Relaxed structures: amorphous Ge7Se69S24

A learned potential made each cell by melting and quenching, and DFT then relaxed it at 0 K.

A cell of the glass, with its volume free (7 Ge, 24 S and 69 Se atoms), relaxed in r2SCAN+rVV10:
100
Lattice="14.3934 0 0 0 14.3934 0 0 0 14.3934" pbc="T T T"
S 5.063 11.3 0.158
Se 10.476 11.347 0.188
Se 14.082 11.61 0.362
Se 6.149 1.521 0.681
S 12.784 2.82 0.664
Se 12.532 0.692 1.209
Se 3.112 11.582 1.241
S 4.382 7.737 1.545
Se 2.968 4.442 1.701
Se 9.262 5.167 1.849
Se 9.667 2.875 1.94
Se 7.595 8.411 2.154
Se 12.41 6.744 2.312
Se 2.667 6.65 2.448
Se 3.494 13.543 2.515
Se 14.387 0.3 2.642
S 4.906 3.989 2.64
Se 8.166 11.782 2.645
Se 9.912 13.31 2.864
Se 13.921 5.073 3.027
Se 9.33 9.695 3.102
S 10.537 6.244 3.337
Se 8.063 1.887 3.401
Se 12.801 10.759 3.487
Se 7.361 6.804 3.861
Se 0.594 10.112 4.096
Se 4.704 10.283 4.274
Ge 3.398 12.266 4.528
Se 9.382 0.419 4.623
S 4.616 3.811 4.639
Se 13.346 0.085 4.707
Se 0.461 6.021 4.917
Se 2.276 1.084 5.13
Se 4.551 1.647 5.103
S 1.333 11.807 5.3
Se 13.121 2.371 5.444
S 11.714 10.851 5.381
S 6.637 7.914 5.659
S 7.585 4.294 5.989
Se 11.835 8.68 6.034
Ge 5.729 11.167 6.232
Se 8.063 11.632 6.189
Se 4.963 6.699 6.306
Se 13.097 5.449 6.432
Se 4.449 13.134 6.48
Se 9.545 4.963 6.761
S 2.094 9.153 7.309
Se 1.912 1.048 7.491
Ge 14.033 1.721 7.54
Se 6.141 4.995 7.516
Se 10.391 3.002 7.714
S 2.277 5.464 7.782
Se 12.531 14.31 8.029
S 5.631 9.978 8.132
Se 8.839 8.315 8.234
Se 11.133 8.846 8.243
Ge 7.833 10.462 8.229
Ge 0.106 5.232 8.346
Se 6.844 0.514 8.675
Ge 2.06 7.455 8.801
Se 2.017 10.765 8.776
Se 14.012 10.96 9.128
Se 13.889 3.222 9.403
Se 8.746 13.756 9.354
Se 9.373 2.793 9.846
Se 14.309 7.117 9.79
Se 13.57 13.123 9.82
S 4.401 2.782 9.922
S 5.044 6.113 10.063
S 8.272 11.711 10.066
Se 3.706 7.775 10.528
Se 6.213 1.642 10.752
Se 3.028 13.635 10.781
S 4.123 4.426 11.012
Se 11.076 6.706 11.366
Se 10.876 3.409 11.508
Se 10.532 8.978 11.538
S 4.953 12.839 11.545
Se 12.147 1.367 11.721
S 7.341 7.45 11.849
Se 2.552 1.148 12.069
Se 1.084 9.676 12.111
Se 0.68 4.138 12.259
Se 8.029 5.435 12.488
S 4.654 11.081 12.571
Se 0.836 11.983 12.699
Se 9.986 12.796 12.719
Se 8.602 8.875 12.928
Ge 13.825 2.29 13.128
Se 9.591 0.491 13.617
S 5.384 2.992 13.552
Se 11.585 6.249 13.628
S 13.704 6.978 13.624
Se 0.932 0.518 13.713
Se 4.022 7.678 13.785
Se 6.407 4.864 14.143
S 0.479 5.395 14.085
Se 1.914 8.817 14.103
S 12.385 10.373 14.099
Se 7.292 14.204 14.053

A cell of the glass, with its volume free (7 Ge, 24 S and 69 Se atoms), relaxed in r2SCAN+rVV10:
100
Lattice="14.4919 0 0 0 14.4919 0 0 0 14.4919" pbc="T T T"
Se 10.406 8.638 0.089
Se 12.772 1.982 0.207
Se 13.78 12.942 0.474
Se 3.913 1.994 0.636
Se 11.516 13.1 0.658
Se 4.95 5.924 0.789
S 5.818 12.673 0.808
S 9.274 10.476 0.934
Se 0.001 0.778 1.083
S 1.245 4.323 1.227
Se 2.642 10.636 1.179
Se 9.97 4.002 1.862
S 5.875 9.072 1.925
Ge 4.822 11.033 1.975
Se 7.698 12.881 1.991
Se 11.914 2.931 2.298
Se 8.713 7.143 2.413
Ge 8.014 9.411 2.443
Se 4.455 0.636 2.487
Se 8.207 2.496 2.626
S 12.394 6.593 2.721
Se 10.973 12.462 2.915
Se 13.93 10.168 2.988
Se 0.873 4.693 3.357
Se 1.681 10.515 3.422
Se 1.544 6.939 3.722
Ge 13.857 7.91 3.813
Ge 10.573 7.096 3.918
Se 11.844 14.268 4.071
Se 4.734 11.869 4.198
Ge 7.079 12.143 4.246
S 9.045 1.543 4.365
S 3.747 1.575 4.358
Se 6.505 5.434 4.392
S 8.209 10.214 4.523
S 13.938 13.541 4.609
Se 11.13 9.077 5.146
S 13.445 2.393 5.446
S 10.049 5.471 5.384
S 5.356 2.211 5.459
S 5.15 4.249 5.703
Se 8.09 6.299 5.944
S 12.982 8.101 5.892
Se 5.172 8.232 5.878
Se 7.666 13.726 5.922
Se 2.151 12.676 6.096
Se 8.41 2.43 6.33
Ge 14.073 0.426 6.358
S 0.701 11.084 6.638
Se 10.987 12.075 6.707
Se 1.222 4.684 6.82
Se 13.545 3.824 7.114
Se 5.532 10.222 7.134
Se 1.746 0.157 7.325
Se 1.887 9.317 7.308
Se 4.043 6.919 7.417
S 10.303 2.751 7.535
S 10.85 14.105 7.577
Se 2.734 3.291 7.907
Se 7.526 12.549 8.028
Se 12.887 14.461 8.352
Se 10.802 10.643 8.564
Se 4.589 14.336 8.936
Se 9.556 4.157 9
Se 5.822 7.062 9.012
Se 12.996 10.255 9.171
S 6.754 14.13 9.325
Se 5.554 9.325 9.38
Se 1.763 8.988 9.615
S 3.031 4.506 9.775
S 0.068 7.413 9.821
Se 3.426 12.679 10.139
Se 8.236 2.851 10.495
Se 9.892 13.529 10.643
S 9.479 8.879 10.782
Se 13.775 11.871 10.755
Se 8.712 6.869 11.273
S 1.105 0.26 11.399
Se 11.516 0.489 11.42
Se 3.397 3.135 11.43
Se 0.656 6.056 11.359
Se 8.051 10.59 11.426
Ge 9.99 2.272 12.002
S 2.707 13.594 12.003
Se 3.576 7.404 12.187
Se 0.331 10.369 12.239
Se 1.406 2.249 12.326
Se 11.355 4.247 12.294
Se 9.098 12.283 12.58
Se 5.467 8.596 12.914
Se 11.636 9.573 12.889
Se 6.782 1.15 13.055
Se 9.755 5.738 13.114
Se 14.297 6.988 13.478
Se 6.488 6.593 13.65
Se 8.947 1.235 13.899
S 13.531 10.164 14.014
Se 5.81 3.021 14.229
Se 2.834 6.654 14.255
Se 13.997 4.832 14.411

A cell of the glass, with its volume free (7 Ge, 24 S and 69 Se atoms), relaxed in r2SCAN+rVV10:
100
Lattice="14.4522 0 0 0 14.4522 0 0 0 14.4522" pbc="T T T"
S 12.896 3.976 0.019
Se 14.161 7.206 0.17
Se 9.974 8.213 0.201
Se 3.581 7.662 0.397
Se 8.978 2.758 0.488
Se 2.864 3.061 0.522
Se 1.02 0.151 0.667
S 0.159 5.206 0.684
Se 7.515 10.808 0.731
Se 10.673 6.211 1.079
Se 7.427 14.426 1.123
Se 11.221 11.138 1.43
Ge 5.446 4.683 1.499
Ge 4.53 1.604 1.557
Se 12.275 13.178 1.572
S 2.625 13.291 1.672
S 3.224 4.807 1.865
Se 6.765 12.522 2.249
S 6.557 6.395 2.425
S 6.003 2.857 2.67
Ge 3.531 8.266 2.744
Se 3.985 10.567 3.108
Se 3.428 0.229 3.171
S 14.424 2.381 3.23
Se 9.92 14.032 3.29
S 10.324 1.759 3.475
S 0.352 11.634 3.458
Se 13.049 5.822 3.604
Se 4.982 6.766 3.92
Se 1.521 8.046 4.021
Se 9.591 6.949 4.132
Se 0.131 4.264 4.393
Ge 1.961 10.354 4.373
Se 13.072 10.616 4.417
Se 13.504 0.794 4.469
Se 7.3 9.761 4.642
Se 9.538 9.266 4.894
Se 8.248 13.757 4.929
Se 11.335 6.047 5.352
S 8.522 3.58 5.562
Ge 10.192 2.073 5.71
S 12.041 12.063 5.727
Se 0.79 14.31 5.744
S 4.665 4.326 6.159
Se 6.072 8.769 6.431
S 2.154 11.032 6.5
S 12.118 2.669 6.632
Se 9.561 0.038 6.748
Se 4.223 2.304 6.843
S 2.004 2.807 7.133
Se 5.919 12.686 7.077
Se 14.378 5.909 7.289
S 13.828 8.027 7.55
S 1.045 1.129 7.586
Se 8.087 4.315 7.593
Se 2.625 9.127 7.554
Se 8.752 6.584 7.807
Se 12.005 11.319 7.821
Se 5.263 5.516 7.912
Ge 6.306 10.509 8.03
Se 11.334 4.001 8.301
Se 4.236 13.655 8.371
S 3.228 6.228 8.655
S 0.779 8.847 8.777
S 8.423 10.474 8.801
Se 13.472 4.623 9.038
Se 12.472 0.585 9.28
Ge 13.081 12.727 9.444
Se 0.967 12.315 9.517
Se 10.258 6.545 9.629
Se 4.832 10.156 9.886
Se 8.666 1.079 9.996
Se 6.471 1.909 10.06
Se 7.934 11.988 10.32
Se 5.149 14.448 10.387
Se 3.648 6.744 10.709
Se 1.15 2.057 11.099
S 8.938 5.905 11.239
Se 12.973 8.234 11.347
Se 13.43 1.252 11.362
Se 11.865 11.892 11.373
S 1.403 13.397 11.465
Se 0.86 4.444 11.557
Se 7.837 7.853 11.599
Se 6.408 10.753 11.62
Se 9.195 0.271 12.126
Se 3.123 4.831 12.052
Se 0.48 7.537 12.336
Se 13.359 10.42 12.321
Se 3.139 12.57 12.4
Se 10.345 2.016 13.187
S 11.665 5.262 13.65
Se 6.006 4.388 13.661
Se 7.719 7.83 13.913
Se 2.288 10.897 13.901
Se 4.352 9.692 14.009
Se 5.557 0.439 14.215
Se 13.874 13.25 14.188
S 8.119 4.693 14.307
Se 9.483 11.566 14.255

A cell of the glass, with its volume free (7 Ge, 24 S and 69 Se atoms), relaxed in r2SCAN+rVV10:
100
Lattice="14.5505 0 0 0 14.5505 0 0 0 14.5505" pbc="T T T"
S 1.373 5.673 0.234
Se 8.004 11.222 0.315
S 4.589 10.284 0.425
Se 9.138 3.255 0.536
Ge 0.997 1.879 0.581
Se 5.18 2.458 0.722
Se 12.147 12.487 0.746
Se 0.749 14.064 0.695
S 13.517 2.821 0.782
S 2.934 13.778 0.936
Ge 14.119 4.91 1.33
Se 12.327 6.454 1.271
Se 7.647 6.32 1.664
Se 4.514 8.488 1.676
Se 0.57 10.736 1.749
S 9.207 10.818 2.099
S 8.092 4.265 2.208
S 2.227 2.513 2.348
Se 8.636 14.399 2.326
Se 5.613 1.104 2.635
Ge 3.302 0.583 2.683
S 9.35 7.433 2.678
Se 13.213 11.712 2.691
Se 10.811 0.315 3.035
Se 8.252 9.23 3.3
S 0.088 5.077 3.507
S 3.517 9.185 3.561
Se 11.023 3.985 3.86
Se 1.73 7.949 3.938
Se 2.671 12.114 4.03
Se 13.909 1.297 4.175
Se 12.019 9.041 4.242
Se 6.194 12.257 4.207
Ge 13.272 3.594 4.492
Se 8.286 13.36 4.456
S 2.566 14.308 4.623
Se 10.267 1.934 4.679
S 7.226 3.722 5.087
Se 6.241 7.102 5.081
Se 5.39 4.923 5.221
Se 10.592 10.631 5.192
S 2.446 6.572 5.523
Se 11.878 7.142 5.741
S 11.87 12.286 5.938
S 0.168 10.356 6.006
Se 2.348 11.088 6.08
Se 13.316 0.573 6.318
Se 9.659 7.314 6.36
Se 5.432 12.712 6.37
S 13.717 4.01 6.666
Se 8.078 3.556 7.117
Se 6.615 7.693 7.338
Se 2.387 7.599 7.488
Se 0.726 1.071 7.581
Se 11.962 3.078 7.607
S 6.492 11.285 7.658
Se 7.224 1.481 7.84
S 2.822 3.881 7.8
Se 5.224 9.472 7.946
Se 9.034 14.515 7.881
Se 13.915 10.329 7.982
Se 12.268 12.154 8.074
Se 1.296 13.486 8.382
Se 10.484 8.148 8.494
Se 0.495 6.768 8.574
S 11.399 5.042 8.657
Se 4.729 3.34 8.761
Ge 1.574 4.796 9.449
Se 4.273 14.088 9.656
Se 9.631 4.476 9.775
Se 8.699 8.701 9.84
Se 0.013 3.14 10.109
Se 8.855 11.065 10.071
Se 9.383 14.508 10.196
Se 4.114 1.745 10.393
Se 11.465 1.108 10.541
Se 6.251 13.113 10.597
Se 1.09 13.426 10.722
Se 13.528 12.564 11.292
Se 2.907 5.35 11.358
Se 5.157 8.437 11.497
Se 13.74 4.556 11.822
S 10.129 11.005 11.886
Se 10.23 4.082 12.037
Se 12.395 14.386 12.244
Se 6.152 3.879 12.322
Se 3.057 8.532 12.485
Ge 1.302 4.469 12.887
Se 9.999 6.262 12.909
Se 6.107 13.551 12.885
S 2.004 2.371 13.212
Se 6.489 7.387 13.199
Se 8.935 9.756 13.256
Se 7.986 0.32 13.373
Se 12.128 6.99 13.533
S 5.475 5.518 13.679
S 2.995 10.411 13.704
Ge 7.153 2.46 13.997
S 14.234 10.002 14.296
Se 12.11 10.199 14.518

A cell of the glass, with its volume free (7 Ge, 24 S and 69 Se atoms), relaxed in r2SCAN+rVV10:
100
Lattice="14.5147 0 0 0 14.5147 0 0 0 14.5147" pbc="T T T"
Se 12.6 3.632 0.116
Se 14.182 8.175 0.154
Ge 1.064 6.266 0.349
S 12.227 7.151 0.386
Se 10.668 2.376 0.683
S 3.113 7.057 0.693
S 5.64 9.163 0.743
S 10.942 11.981 0.739
Se 13.539 0.057 0.855
S 9.167 11.104 0.993
Se 8.202 0.166 1.079
Se 6.141 5.464 1.157
S 6.928 1.762 2.104
Se 0.298 13.131 2.237
Ge 11.99 1.199 2.274
Ge 13.038 4.526 2.264
Se 0.845 5.039 2.399
Se 11.865 6.642 2.49
Se 9.235 9.521 2.596
Se 13.927 11.015 2.576
Se 3.737 1.581 2.818
S 9.012 4.591 2.823
Se 7.327 5.988 3.102
Se 10.78 13.967 3.363
Se 8.273 2.631 3.585
Se 1.593 1.396 3.735
S 4.492 3.482 3.721
Se 12.614 2.854 3.911
Se 1.63 8.451 4.351
Se 2.989 10.34 4.394
Se 3.195 6.646 4.516
Se 9.495 10.705 4.606
Se 13.289 11.385 4.853
S 1.713 14.031 4.924
Se 11.592 9.87 5.313
S 5.468 3.183 5.448
S 11.102 14.495 5.46
Se 9.37 6.216 5.889
S 4.631 7.534 5.942
S 4.768 13.057 5.974
Se 9.217 0.779 6.32
Se 3.141 14.469 6.561
Ge 3.134 10.264 6.774
S 0.54 5.058 6.92
Se 0.253 1.676 7.028
Se 3.794 3.585 6.976
Se 8.384 4.397 7.063
Se 12.961 5.76 7.115
Se 7.625 9.213 7.28
Se 10.004 2.734 7.408
S 4.851 11.601 7.417
Se 9.603 7.906 7.489
S 3.534 8.163 7.549
Se 1.042 11.116 7.558
Se 11.476 12.332 7.749
Se 13.137 7.88 8.118
Se 6.721 0.08 8.409
Se 14.206 14.493 8.448
Se 0.806 3.549 8.477
Se 11.807 14.478 8.668
Se 5.044 3.367 8.898
S 6.782 9.248 9.32
Se 4.924 1.077 9.531
Se 12.201 10.91 9.498
Se 1.247 11.136 9.897
Se 8.4 14.373 10.041
Se 10.785 4.858 10.126
Se 2.139 5.96 10.075
S 10.463 9.694 10.18
Se 7.427 11.161 10.182
Se 8.988 2.109 10.438
Se 13.552 7.621 10.43
S 1.215 7.903 10.576
Se 2.146 13.2 10.563
S 13.339 2.282 10.811
Se 12.915 4.337 11.233
S 4.178 12.603 11.197
Se 10.066 6.565 11.457
S 9.194 10.619 11.454
Se 12.457 13.362 11.494
Se 4.449 8.75 11.828
Se 2.819 5.072 12.141
Se 5.824 6.868 12.173
Se 12.197 1.022 12.386
Se 6.227 3.582 12.39
Se 8.337 2.481 12.656
Se 3.052 1.503 12.806
S 13.561 12.05 12.987
S 1.013 4.606 13.303
Ge 3.956 12.44 13.432
Se 9.276 5.615 13.548
Se 7.177 14.188 13.566
Se 12.041 10.687 13.707
Se 4.707 2.801 13.945
Ge 3.737 8.882 14.08
Se 6.198 12.067 14.139
Se 2.382 10.792 14.252
Se 2.708 14.285 14.306
Ge 6.66 7.388 14.365
Se 8.992 7.803 14.353

A cell of the glass, with its volume free (7 Ge, 24 S and 69 Se atoms), relaxed in r2SCAN+rVV10:
100
Lattice="14.4899 0 0 0 14.4899 0 0 0 14.4899" pbc="T T T"
Ge 9.426 5.231 0.148
Se 0.695 8.324 0.536
Se 6.392 13.639 0.501
Se 7.148 4.911 0.824
S 9.885 13.721 0.806
Se 7.021 2.528 0.91
S 5.516 10.097 0.86
S 2.682 12.071 1.153
Se 8.223 12.344 1.301
Se 8.557 7.951 1.487
Se 1.67 1.882 1.816
Se 10.436 6.54 1.877
S 12.58 1.617 1.972
Se 11.903 9.571 2.03
Se 3.848 10.423 2.276
Se 1.115 12.261 2.587
Se 5.635 2.283 2.749
Ge 0.942 7.3 2.672
Se 14.356 2.633 3.029
S 2.778 6.06 2.992
Se 13.439 6.035 3.094
Se 12.25 11.604 3.124
Se 10.999 2.355 3.262
Se 5.745 8.4 3.557
Ge 12.853 8.248 3.793
S 7.308 9.896 4.014
Se 8.073 5.254 4.145
Se 9.366 13.758 4.092
S 5.35 12.954 4.17
Se 1.885 13.9 4.23
Se 0.565 9.009 4.294
S 6.987 1.471 4.398
Se 5.731 5.212 4.625
Se 10.393 11.751 4.604
Se 14.212 14.371 4.978
Se 10.762 0.917 5.119
Se 2.519 5.812 5.191
S 5.725 0.141 5.283
Se 6.307 11.287 5.383
S 5.628 7.234 5.455
Se 1.509 3.754 5.609
Se 11.346 8.133 5.627
Se 3.257 2.134 5.659
Se 12.268 4.671 6.072
Se 13.619 12.411 6.168
Se 8.689 5.777 6.332
S 12.658 6.748 6.739
Se 8.917 3.649 7.279
S 8.549 10.047 7.301
Se 3.237 8.406 7.632
Se 8.796 13.709 7.614
S 14.171 9.477 7.692
Se 2.437 12.119 7.705
Se 3.611 1.667 7.93
Se 11.173 3.868 7.985
Ge 13.618 13.198 8.398
Se 12.406 0.751 8.511
Ge 1.707 9.992 8.532
Se 5.501 2.911 8.729
Se 9.714 8.737 8.694
Se 5.698 11.315 8.715
Ge 8.056 11.75 8.725
S 14.34 5.058 8.985
Se 1.352 13.521 9.221
Se 4.856 8.228 9.303
Se 8.817 0.781 9.368
Se 0.685 3.047 9.448
S 12.331 11.829 9.665
Se 7.666 4.998 9.808
Ge 13.533 9.958 9.783
Se 6.596 1.232 9.985
Se 4.387 5.986 10.113
S 0.597 6.459 10.26
S 4.699 12.481 10.326
Se 13.494 1.706 10.379
S 8.508 9.097 10.488
S 12.204 8.395 10.711
S 1.106 10.066 10.696
Se 9.488 4.195 10.946
Se 8.956 11.238 10.874
Se 6.234 6.086 11.502
S 3.191 1.231 11.74
Se 13.63 7.096 11.796
Se 5.284 11.745 12.272
S 13.754 13.174 12.259
Se 8.784 2.5 12.545
Se 9.356 6.704 12.722
Se 4.757 2.129 12.946
Se 3.754 8.428 12.911
S 6.673 13.463 12.851
Se 2.541 14.019 13.061
Se 10.469 13.262 13.244
Se 12.432 11.9 13.409
Se 2.155 6.972 13.773
Se 0.363 14.434 13.76
Se 9.231 8.812 13.924
Se 10.459 3.148 14.042
Se 3.722 4.061 13.998
Se 1.582 3.325 14.345
S 5.348 8.281 14.436
